Relaxed surfaces of Ni3Pt5 (Cmmm)

Miller indices refer to the conventional cell with roughly a = 7.6 Å, b = 7.8 Å, c = 3.8 Å. A slab's termination, or an adsorbate's site, needn't be the most stable one. Unless it was free, the lattice is the bulk crystal's, which may come from another functional.

A (111) slab (9 Ni and 15 Pt atoms, net moment 11.6 μB), relaxed in RPBE with the first 14 atoms held:
24
Lattice="5.444 0 0 0.1576 6.6773 0 0 0 22.9024" pbc="T T F"
Pt 2.712 0.115 5.998
Ni 5.432 0.102 6.098
Ni 1.373 2.234 6.73
Pt 4.186 2.214 6.689
Pt 2.772 4.425 7.291
Pt 5.516 4.432 7.353
Pt 1.421 6.671 8.249
Ni 4.189 6.635 8.255
Pt 2.722 2.243 9.014
Ni 5.444 2.243 9.014
Pt 4.194 4.412 9.845
Ni 1.418 4.487 9.792
Pt 2.643 0.025 10.59
Pt 5.365 0.025 10.59
Pt 1.268 2.302 11.298
Ni 4.039 2.224 11.363
Pt 2.742 4.496 12.113
Ni 5.462 4.504 12.106
Ni 1.297 0.045 12.992
Pt 4.198 6.667 13.102
Pt 5.386 2.21 13.7
Pt 2.675 2.216 13.75
Ni 4.075 4.367 14.278
Pt 1.265 4.484 14.346

A (111) slab with H added as an adsorbate (1 H, 9 Ni and 15 Pt atoms, net moment 11.5 μB), relaxed in RPBE with the first 14 atoms held:
25
Lattice="5.444 0 0 0.1576 6.6773 0 0 0 22.9024" pbc="T T F"
Pt 2.712 0.115 5.998
Ni 5.432 0.102 6.098
Ni 1.373 2.234 6.73
Pt 4.186 2.214 6.689
Pt 2.772 4.425 7.291
Pt 5.516 4.432 7.353
Pt 1.421 6.671 8.249
Ni 4.189 6.635 8.255
Pt 2.722 2.243 9.014
Ni 5.444 2.243 9.014
Pt 4.194 4.412 9.845
Ni 1.418 4.487 9.792
Pt 2.643 0.025 10.59
Pt 5.365 0.025 10.59
Pt 1.266 2.314 11.298
Ni 4.03 2.235 11.361
Ni 5.445 4.51 12.117
Pt 2.733 4.512 12.153
Ni 1.28 0.059 12.994
Pt 4.019 0.006 13.074
Pt 2.661 2.246 13.746
Pt 5.362 2.215 13.685
Ni 4.052 4.399 14.344
Pt 1.219 4.499 14.397
H 5.358 4.873 15.394

A (111) slab with H added as an adsorbate (1 H, 9 Ni and 15 Pt atoms, net moment 11.3 μB), relaxed in RPBE with the first 14 atoms held:
25
Lattice="5.444 0 0 0.1576 6.6773 0 0 0 22.9024" pbc="T T F"
Pt 1.257 4.497 6.05
Ni 4.066 4.379 6.113
Pt 2.666 2.226 6.632
Pt 5.374 2.219 6.677
Pt 4.034 0.001 7.297
Ni 1.29 0.055 7.408
Pt 2.739 4.504 8.282
Ni 5.455 4.518 8.289
Ni 4.026 2.241 9.014
Pt 1.25 2.315 9.066
Pt 2.643 0.025 9.812
Pt 5.365 0.025 9.812
Pt 4.194 4.412 10.558
Ni 1.418 4.487 10.61
Ni 5.42 2.235 11.346
Pt 2.699 2.266 11.354
Pt 1.25 0.004 12.152
Ni 4.17 6.631 12.172
Pt 5.506 4.43 13.023
Pt 2.763 4.436 13.106
Ni 1.356 2.259 13.636
Pt 4.165 2.202 13.676
Ni 5.395 0.084 14.327
Pt 2.665 0.129 14.458
H 1.454 6.561 15.408

A (111) slab with H added as an adsorbate (1 H, 9 Ni and 15 Pt atoms, net moment 11.5 μB), relaxed in RPBE with the first 14 atoms held:
25
Lattice="5.444 0 0 0.1576 6.6773 0 0 0 22.9024" pbc="T T F"
Pt 2.712 0.115 5.998
Ni 5.432 0.102 6.098
Ni 1.373 2.234 6.73
Pt 4.186 2.214 6.689
Pt 2.772 4.425 7.291
Pt 5.516 4.432 7.353
Pt 1.421 6.671 8.249
Ni 4.189 6.635 8.255
Pt 2.722 2.243 9.014
Ni 5.444 2.243 9.014
Pt 4.194 4.412 9.845
Ni 1.418 4.487 9.792
Pt 2.643 0.025 10.59
Pt 5.365 0.025 10.59
Pt 1.289 2.29 11.322
Ni 4.039 2.22 11.37
Pt 2.745 4.469 12.114
Ni 5.463 4.489 12.096
Ni 1.289 0.024 12.977
Pt 4.197 6.639 13.086
Pt 5.37 2.197 13.687
Pt 2.659 2.163 13.881
Ni 4.065 4.35 14.277
Pt 1.254 4.478 14.336
H 2.745 1.674 15.36
